Relaxed structures: I4/mmm TiAl3(001) on Cmcm YSi(010)

9 cells of TiAl3(001) on 8 of YSi(010), with [100] along [10-1]; the film is strained by +3.1% and −2.8% in the plane and +0.0% along its normal. The learned potential PET-MAD placed the film on the substrate, for up to three pairs of terminations. DFT then relaxed up to 6 Å on each side of the interface, with the rest of the substrate held and the rest of the film rigid, and the same atoms of each slab alone.

The interface (81 Al, 48 Si, 27 Ti and 48 Y atoms), relaxed in r2SCAN+rVV10:
204
Lattice="-7.6737 8.5524 0 -11.5105 -4.2762 0 0 0 40.32" pbc="T T F"
Y -12.478 0.006 6.9
Y -8.641 0.006 6.9
Y -4.804 0.006 6.9
Y -0.968 0.006 6.9
Y -16.315 4.282 6.9
Y -12.478 4.282 6.9
Y -8.641 4.282 6.9
Y -4.804 4.282 6.9
Si -10.559 -2.134 7.502
Si -6.722 -2.134 7.502
Si -14.396 2.142 7.502
Si -10.559 2.142 7.502
Si -6.722 2.142 7.502
Si -2.885 2.142 7.502
Si -10.559 6.419 7.502
Si -6.722 6.419 7.502
Si -12.475 -2.136 9.079
Si -8.638 -2.136 9.079
Si -16.312 2.14 9.079
Si -12.475 2.14 9.079
Si -8.638 2.14 9.079
Si -4.801 2.14 9.079
Si -12.475 6.416 9.079
Si -8.638 6.416 9.079
Y -14.391 0 9.787
Y -10.554 0 9.787
Y -6.717 0 9.787
Y -2.881 0 9.787
Y -18.228 4.276 9.787
Y -14.391 4.276 9.787
Y -10.554 4.276 9.787
Y -6.717 4.276 9.787
Y -12.47 -2.138 12.081
Y -8.633 -2.138 12.081
Y -16.307 2.138 12.081
Y -12.47 2.138 12.081
Y -8.633 2.138 12.081
Y -4.796 2.138 12.081
Y -12.47 6.414 12.081
Y -8.633 6.414 12.081
Si -14.388 0 12.761
Si -10.551 0 12.761
Si -6.715 0 12.761
Si -2.878 0 12.761
Si -18.225 4.276 12.761
Si -14.388 4.276 12.761
Si -10.551 4.276 12.761
Si -6.715 4.276 12.761
Si -12.47 0 14.356
Si -8.633 0 14.356
Si -4.796 0 14.356
Si -0.959 0 14.356
Si -16.307 4.276 14.356
Si -12.47 4.276 14.356
Si -8.633 4.276 14.356
Si -4.796 4.276 14.356
Y -10.551 -2.138 15.036
Y -6.715 -2.138 15.036
Y -14.388 2.138 15.036
Y -10.551 2.138 15.036
Y -6.715 2.138 15.036
Y -2.878 2.138 15.036
Y -10.551 6.414 15.036
Y -6.715 6.414 15.036
Y -8.625 -0.003 17.296
Y -4.792 0.003 17.34
Y -0.961 0.011 17.298
Y -8.63 4.28 17.316
Y -12.501 0.01 17.363
Y -16.27 4.274 17.36
Y -12.479 4.277 17.392
Y -4.779 4.281 17.394
Si -10.548 -2.132 18.008
Si -10.573 2.14 17.994
Si -6.699 2.134 18
Si -10.557 6.425 18.003
Si -6.686 6.42 17.994
Si -6.697 -2.125 18.052
Si -14.385 2.141 18.102
Si -2.889 2.134 18.057
Si -8.64 2.133 19.439
Si -8.615 6.43 19.446
Si -12.447 -2.151 19.597
Si -8.644 -2.111 19.591
Si -16.365 2.13 19.705
Si -4.871 2.132 19.664
Si -12.402 2.157 19.706
Si -12.391 6.427 19.661
Y -10.55 -0.006 20.213
Y -18.213 4.296 20.202
Y -6.731 -0.043 20.258
Y -14.375 0.053 20.305
Y -2.85 0.056 20.256
Y -14.4 4.233 20.297
Y -10.474 4.301 20.369
Y -6.781 4.263 20.367
Al -8.739 1.789 22.035
Al -8.481 6.803 22.047
Ti -11.634 1.966 22.644
Ti -17.089 2.358 22.636
Ti -12.056 -3.283 22.774
Ti -8.981 -0.945 22.779
Ti -5.956 1.545 22.798
Al -14.361 2.166 22.774
Ti -11.241 7.061 22.819
Al -11.816 -0.643 22.943
Al -16.887 4.966 22.912
Ti -8.597 4.295 23.043
Ti -14.109 4.828 23.044
Al -6.261 -1.088 23.06
Ti -14.588 -0.495 23.054
Al -3.263 1.146 23.053
Al -5.822 4.105 23.18
Al -11.367 4.497 23.195
Al -10.275 0.507 24.94
Al -18.429 3.82 24.933
Al -7.761 -2.331 25.023
Al -10.513 -2.115 24.969
Al -13.27 -1.893 25.026
Al -1.959 -0.258 24.974
Al -4.759 0.028 25.045
Al -7.561 0.312 24.975
Al -13.059 0.732 24.999
Al -15.807 1 25.041
Al -7.324 2.878 25.05
Al -10.072 3.081 25.042
Al -12.903 3.33 25.042
Al -15.649 3.6 24.992
Al -7.12 5.522 25.036
Al -4.544 2.637 25.074
Al -9.865 5.728 25.05
Al -12.65 5.97 25.075
Al -12.005 -3.304 27.116
Al -9.024 -0.92 27.117
Ti -11.782 -0.698 27.148
Al -6.046 1.462 27.14
Ti -8.816 1.681 27.137
Al -11.58 1.914 27.115
Al -17.125 2.416 27.112
Al -8.596 4.303 27.144
Ti -16.921 5.026 27.146
Ti -8.377 6.924 27.137
Al -11.146 7.145 27.141
Ti -6.255 -1.153 27.166
Al -14.55 -0.452 27.153
Ti -3.264 1.207 27.165
Ti -14.352 2.165 27.152
Ti -5.815 4.077 27.184
Ti -11.378 4.529 27.185
Al -14.153 4.782 27.153
Al -7.744 -2.35 29.283
Al -10.515 -2.11 29.286
Al -13.286 -1.875 29.283
Al -1.989 -0.21 29.286
Al -4.76 0.026 29.283
Al -7.531 0.266 29.286
Al -10.302 0.501 29.283
Al -13.073 0.741 29.286
Al -15.844 0.976 29.283
Al -4.547 2.641 29.286
Al -7.317 2.877 29.283
Al -10.089 3.116 29.286
Al -12.86 3.352 29.283
Al -15.631 3.592 29.286
Al -18.402 3.827 29.283
Al -7.105 5.492 29.286
Al -9.875 5.728 29.283
Al -12.647 5.967 29.286
Ti -12.007 -3.3 31.427
Al -6.253 -1.161 31.373
Ti -9.023 -0.924 31.427
Al -11.795 -0.686 31.373
Ti -14.565 -0.449 31.427
Al -3.269 1.215 31.373
Ti -6.038 1.452 31.427
Al -8.811 1.69 31.373
Ti -11.581 1.927 31.427
Al -14.353 2.165 31.373
Ti -17.123 2.402 31.427
Al -5.827 4.066 31.373
Ti -8.596 4.303 31.427
Al -11.369 4.541 31.373
Ti -14.138 4.778 31.427
Al -16.911 5.016 31.373
Al -8.384 6.916 31.373
Ti -11.154 7.153 31.427
Al -7.746 -2.346 33.468
Al -10.517 -2.111 33.466
Al -13.289 -1.871 33.468
Al -1.991 -0.211 33.466
Al -4.762 0.03 33.468
Al -7.533 0.264 33.466
Al -10.304 0.505 33.468
Al -13.075 0.74 33.466
Al -15.846 0.98 33.468
Al -4.549 2.64 33.466
Al -7.32 2.881 33.468
Al -10.091 3.115 33.466
Al -12.862 3.356 33.468
Al -15.633 3.59 33.466
Al -18.404 3.831 33.468
Al -7.107 5.491 33.466
Al -9.878 5.731 33.468
Al -12.649 5.966 33.466

The strained slab of I4/mmm TiAl3(001) alone (81 Al and 27 Ti atoms), relaxed in r2SCAN+rVV10:
108
Lattice="-7.6737 8.5524 0 -11.5105 -4.2762 0 0 0 24" pbc="T T F"
Ti -12.003 -3.29 6.749
Al -6.247 -1.151 6.687
Ti -9.023 -0.91 6.747
Al -11.789 -0.677 6.675
Ti -14.559 -0.436 6.743
Al -3.26 1.227 6.684
Ti -6.041 1.463 6.744
Al -8.805 1.701 6.678
Ti -11.573 1.931 6.743
Al -14.342 2.172 6.675
Ti -17.108 2.404 6.747
Al -5.816 4.07 6.677
Ti -8.579 4.308 6.743
Al -11.361 4.544 6.682
Ti -14.127 4.785 6.749
Al -16.902 5.023 6.683
Al -8.373 6.921 6.687
Ti -11.146 7.162 6.751
Al -7.74 -2.342 8.836
Al -10.512 -2.103 8.838
Al -13.28 -1.866 8.84
Al -1.977 -0.203 8.836
Al -4.748 0.035 8.84
Al -7.522 0.272 8.842
Al -10.293 0.509 8.843
Al -13.065 0.748 8.844
Al -15.837 0.986 8.843
Al -4.541 2.649 8.849
Al -7.31 2.886 8.844
Al -10.08 3.123 8.849
Al -12.851 3.361 8.84
Al -15.619 3.598 8.838
Al -18.391 3.837 8.837
Al -7.098 5.499 8.842
Al -9.872 5.737 8.839
Al -12.642 5.975 8.836
Al -11.999 -3.292 10.961
Ti -6.244 -1.153 11.011
Al -9.015 -0.916 10.961
Ti -11.786 -0.678 11.01
Al -14.557 -0.44 10.965
Ti -3.26 1.222 11.011
Al -6.031 1.459 10.965
Ti -8.803 1.698 11.011
Al -11.574 1.935 10.965
Ti -14.345 2.174 11.01
Al -17.116 2.412 10.961
Ti -5.818 4.074 11.011
Al -8.589 4.312 10.964
Ti -11.36 4.549 11.011
Al -14.131 4.787 10.961
Ti -16.902 5.024 11.01
Ti -8.376 6.925 11.011
Al -11.147 7.162 10.96
Al -7.736 -2.342 13.129
Al -10.508 -2.102 13.132
Al -13.278 -1.867 13.129
Al -1.982 -0.202 13.132
Al -4.752 0.034 13.129
Al -7.524 0.274 13.132
Al -10.294 0.509 13.129
Al -13.066 0.749 13.132
Al -15.836 0.984 13.129
Al -4.539 2.649 13.132
Al -7.31 2.885 13.129
Al -10.082 3.124 13.132
Al -12.852 3.36 13.129
Al -15.624 3.6 13.132
Al -18.394 3.835 13.129
Al -7.097 5.5 13.132
Al -9.868 5.736 13.129
Al -12.639 5.975 13.132
Al -6.245 -1.153 15.219
Al -11.787 -0.678 15.219
Al -3.261 1.223 15.219
Al -8.803 1.698 15.219
Al -14.345 2.173 15.219
Al -5.819 4.074 15.219
Al -11.361 4.549 15.219
Al -16.903 5.024 15.219
Al -8.377 6.924 15.219
Ti -11.999 -3.292 15.273
Ti -9.015 -0.916 15.273
Ti -14.557 -0.441 15.273
Ti -6.031 1.46 15.273
Ti -11.573 1.935 15.273
Ti -17.115 2.41 15.273
Ti -8.589 4.311 15.273
Ti -14.131 4.786 15.273
Ti -11.147 7.161 15.273
Al -7.739 -2.338 17.314
Al -10.51 -2.103 17.312
Al -13.281 -1.863 17.314
Al -1.983 -0.203 17.312
Al -4.755 0.038 17.314
Al -7.526 0.272 17.312
Al -10.297 0.513 17.314
Al -13.068 0.748 17.312
Al -15.839 0.988 17.314
Al -4.541 2.648 17.312
Al -7.313 2.889 17.314
Al -10.084 3.123 17.312
Al -12.855 3.364 17.314
Al -15.626 3.598 17.312
Al -18.397 3.839 17.314
Al -7.099 5.499 17.312
Al -9.87 5.739 17.314
Al -12.641 5.974 17.312

The interface (81 Al, 48 Si, 27 Ti and 48 Y atoms), relaxed in r2SCAN+rVV10:
204
Lattice="-7.6737 8.5524 0 -11.5105 -4.2762 0 0 0 40.32" pbc="T T F"
Y -12.478 0.006 6.803
Y -8.641 0.006 6.803
Y -4.804 0.006 6.803
Y -0.968 0.006 6.803
Y -16.315 4.282 6.803
Y -12.478 4.282 6.803
Y -8.641 4.282 6.803
Y -4.804 4.282 6.803
Si -10.559 -2.134 7.405
Si -6.722 -2.134 7.405
Si -14.396 2.142 7.405
Si -10.559 2.142 7.405
Si -6.722 2.142 7.405
Si -2.885 2.142 7.405
Si -10.559 6.419 7.405
Si -6.722 6.419 7.405
Si -12.475 -2.136 8.982
Si -8.638 -2.136 8.982
Si -16.312 2.14 8.982
Si -12.475 2.14 8.982
Si -8.638 2.14 8.982
Si -4.801 2.14 8.982
Si -12.475 6.416 8.982
Si -8.638 6.416 8.982
Y -14.391 0 9.689
Y -10.554 0 9.689
Y -6.717 0 9.689
Y -2.881 0 9.689
Y -18.228 4.276 9.689
Y -14.391 4.276 9.689
Y -10.554 4.276 9.689
Y -6.717 4.276 9.689
Y -12.47 -2.138 11.984
Y -8.633 -2.138 11.984
Y -16.307 2.138 11.984
Y -12.47 2.138 11.984
Y -8.633 2.138 11.984
Y -4.796 2.138 11.984
Y -12.47 6.414 11.984
Y -8.633 6.414 11.984
Si -14.388 0 12.664
Si -10.551 0 12.664
Si -6.715 0 12.664
Si -2.878 0 12.664
Si -18.225 4.276 12.664
Si -14.388 4.276 12.664
Si -10.551 4.276 12.664
Si -6.715 4.276 12.664
Si -12.47 0 14.259
Si -8.633 0 14.259
Si -4.796 0 14.259
Si -0.959 0 14.259
Si -16.307 4.276 14.259
Si -12.47 4.276 14.259
Si -8.633 4.276 14.259
Si -4.796 4.276 14.259
Y -10.551 -2.138 14.939
Y -6.715 -2.138 14.939
Y -14.388 2.138 14.939
Y -10.551 2.138 14.939
Y -6.715 2.138 14.939
Y -2.878 2.138 14.939
Y -10.551 6.414 14.939
Y -6.715 6.414 14.939
Y -0.945 0.004 17.24
Y -12.467 0.007 17.292
Y -8.64 0 17.259
Y -4.788 0.005 17.25
Y -16.31 4.267 17.255
Y -12.471 4.27 17.257
Y -8.622 4.268 17.264
Y -4.795 4.269 17.302
Si -6.704 -2.14 17.907
Si -14.393 2.139 17.95
Si -10.566 2.135 17.932
Si -6.693 2.13 17.933
Si -2.872 2.134 17.935
Si -10.559 6.416 17.905
Si -10.546 -2.139 17.953
Si -6.701 6.412 17.951
Si -8.636 2.127 19.445
Si -8.637 6.424 19.445
Si -8.617 -2.153 19.464
Si -12.449 -2.13 19.492
Si -16.325 2.13 19.528
Si -4.792 2.106 19.538
Si -12.454 2.164 19.534
Si -12.457 6.424 19.48
Y -6.785 0.006 20.216
Y -2.776 0.007 20.203
Y -14.428 4.278 20.235
Y -10.471 4.266 20.216
Y -14.364 -0.001 20.298
Y -10.511 0.013 20.316
Y -18.244 4.274 20.275
Y -6.787 4.254 20.312
Al -8.742 2.098 22.332
Al -11.546 2.353 22.642
Al -11.995 -2.859 22.7
Al -17.05 2.749 22.743
Al -8.394 7.306 22.71
Al -9.127 -3.124 22.793
Al -3.223 1.669 22.825
Al -5.998 1.837 22.758
Al -8.879 -0.507 22.873
Al -11.889 -0.264 22.944
Al -14.315 2.514 22.861
Al -8.594 4.679 22.87
Al -3.469 -0.987 22.952
Al -6.164 -0.792 23.014
Al -5.669 4.449 23.014
Al -11.416 4.95 22.965
Al -14.099 5.178 23.04
Al -14.544 -0.043 23.169
Ti -10.254 0.921 24.848
Ti -7.744 -1.943 24.935
Al -10.475 -1.704 24.936
Al -1.93 0.178 24.927
Ti -4.712 0.453 24.947
Ti -7.292 3.255 24.879
Al -10.054 3.51 24.919
Ti -18.36 4.227 24.852
Ti -9.806 6.124 24.884
Ti -13.208 -1.511 24.952
Al -7.488 0.669 24.953
Al -13.026 1.133 25.03
Ti -15.832 1.415 24.977
Al -4.507 3.041 25.049
Ti -12.817 3.721 24.954
Al -15.606 3.997 24.974
Al -7.067 5.886 24.95
Al -12.604 6.365 25.048
Al -11.957 -2.911 27.047
Al -8.772 2.089 27.026
Al -8.556 4.697 27.044
Al -8.339 7.313 27.04
Al -9.205 -3.134 27.052
Al -3.423 -1.001 27.067
Al -6.22 -0.753 27.071
Al -8.989 -0.519 27.05
Al -11.741 -0.296 27.062
Al -14.519 -0.05 27.093
Al -3.213 1.603 27.067
Al -6.009 1.855 27.061
Al -11.527 2.32 27.051
Al -14.316 2.571 27.074
Al -17.092 2.812 27.058
Al -5.797 4.472 27.071
Al -11.316 4.929 27.062
Al -14.11 5.178 27.079
Al -7.705 -1.95 29.242
Ti -10.473 -1.713 29.178
Al -13.247 -1.475 29.242
Ti -1.947 0.188 29.178
Al -4.721 0.425 29.242
Ti -7.489 0.663 29.178
Al -10.263 0.9 29.242
Ti -13.031 1.138 29.178
Al -15.805 1.375 29.242
Ti -4.505 3.039 29.178
Al -7.279 3.276 29.242
Ti -10.047 3.514 29.178
Al -12.821 3.751 29.242
Ti -15.589 3.989 29.178
Al -18.363 4.226 29.242
Ti -7.063 5.89 29.178
Al -9.836 6.127 29.242
Ti -12.605 6.365 29.178
Al -9.198 -3.138 31.383
Al -11.968 -2.899 31.382
Al -3.442 -0.999 31.382
Al -6.214 -0.762 31.383
Al -8.984 -0.524 31.382
Al -11.756 -0.287 31.383
Al -14.526 -0.049 31.382
Al -3.23 1.613 31.383
Al -5.999 1.852 31.382
Al -8.772 2.088 31.383
Al -11.541 2.327 31.382
Al -14.314 2.564 31.383
Al -17.084 2.802 31.382
Al -5.787 4.464 31.383
Al -8.557 4.703 31.382
Al -11.329 4.939 31.383
Al -14.099 5.178 31.382
Al -8.345 7.315 31.383
Ti -7.706 -1.953 33.431
Ti -13.248 -1.478 33.431
Ti -4.722 0.423 33.431
Ti -10.264 0.898 33.431
Ti -15.806 1.373 33.431
Ti -7.28 3.274 33.431
Ti -12.822 3.749 33.431
Ti -18.364 4.224 33.431
Ti -9.838 6.124 33.431
Al -10.479 -1.715 33.531
Al -1.952 0.186 33.531
Al -7.494 0.661 33.531
Al -13.036 1.136 33.531
Al -4.51 3.037 33.531
Al -10.052 3.512 33.531
Al -15.594 3.987 33.531
Al -7.068 5.887 33.531
Al -12.61 6.363 33.531

The strained slab of I4/mmm TiAl3(001) alone (81 Al and 27 Ti atoms), relaxed in r2SCAN+rVV10:
108
Lattice="-7.6737 8.5524 0 -11.5105 -4.2762 0 0 0 24" pbc="T T F"
Al -9.19 -3.141 6.694
Al -11.961 -2.904 6.693
Al -3.434 -1.003 6.692
Al -6.205 -0.766 6.694
Al -8.976 -0.528 6.692
Al -11.748 -0.291 6.694
Al -14.519 -0.053 6.692
Al -3.221 1.61 6.694
Al -5.992 1.848 6.692
Al -8.763 2.085 6.694
Al -11.534 2.323 6.692
Al -14.305 2.56 6.694
Al -17.076 2.798 6.692
Al -5.78 4.461 6.695
Al -8.551 4.699 6.692
Al -11.322 4.936 6.694
Al -14.093 5.174 6.692
Al -8.337 7.311 6.694
Ti -7.698 -1.953 8.7
Ti -13.24 -1.478 8.7
Ti -4.714 0.422 8.7
Ti -10.256 0.897 8.7
Ti -15.798 1.372 8.7
Ti -7.271 3.273 8.7
Ti -12.813 3.748 8.7
Ti -18.355 4.223 8.7
Ti -9.829 6.124 8.7
Al -10.469 -1.716 8.787
Al -1.942 0.185 8.787
Al -7.485 0.66 8.787
Al -13.027 1.135 8.787
Al -4.5 3.035 8.787
Al -10.042 3.511 8.787
Al -15.585 3.986 8.787
Al -7.058 5.886 8.787
Al -12.6 6.361 8.787
Al -9.19 -3.142 10.848
Al -6.206 -0.766 10.848
Al -11.748 -0.291 10.848
Al -3.222 1.61 10.848
Al -8.764 2.085 10.848
Al -14.306 2.56 10.848
Al -5.78 4.461 10.848
Al -11.322 4.936 10.848
Al -8.337 7.312 10.848
Al -11.961 -2.904 10.85
Al -3.435 -1.003 10.85
Al -8.977 -0.528 10.85
Al -14.519 -0.053 10.85
Al -5.992 1.847 10.85
Al -11.534 2.322 10.85
Al -17.077 2.798 10.85
Al -8.55 4.698 10.85
Al -14.092 5.173 10.85
Al -7.7 -1.954 13.026
Ti -10.468 -1.716 12.961
Al -13.242 -1.479 13.026
Ti -1.942 0.184 12.961
Al -4.715 0.422 13.026
Ti -7.484 0.66 12.961
Al -10.258 0.897 13.026
Ti -13.026 1.135 12.961
Al -15.8 1.372 13.026
Ti -4.5 3.035 12.961
Al -7.273 3.272 13.026
Ti -10.042 3.51 12.961
Al -12.815 3.748 13.026
Ti -15.584 3.986 12.961
Al -18.358 4.223 13.026
Ti -7.058 5.886 12.961
Al -9.831 6.123 13.026
Ti -12.6 6.361 12.961
Al -9.193 -3.142 15.166
Al -11.963 -2.903 15.166
Al -3.436 -1.002 15.166
Al -6.209 -0.766 15.166
Al -8.978 -0.527 15.166
Al -11.751 -0.291 15.166
Al -14.521 -0.052 15.166
Al -3.224 1.61 15.166
Al -5.994 1.848 15.166
Al -8.766 2.085 15.166
Al -11.536 2.324 15.166
Al -14.309 2.56 15.166
Al -17.078 2.799 15.166
Al -5.782 4.461 15.166
Al -8.552 4.699 15.166
Al -11.324 4.936 15.166
Al -14.094 5.174 15.166
Al -8.34 7.311 15.166
Ti -7.701 -1.956 17.214
Ti -13.243 -1.481 17.214
Ti -4.717 0.419 17.214
Ti -10.259 0.894 17.214
Ti -15.801 1.369 17.214
Ti -7.275 3.27 17.214
Ti -12.817 3.745 17.214
Ti -18.359 4.22 17.214
Ti -9.832 6.121 17.214
Al -10.473 -1.718 17.314
Al -1.947 0.182 17.314
Al -7.489 0.657 17.314
Al -13.031 1.132 17.314
Al -4.505 3.033 17.314
Al -10.047 3.508 17.314
Al -15.589 3.983 17.314
Al -7.063 5.884 17.314
Al -12.605 6.359 17.314
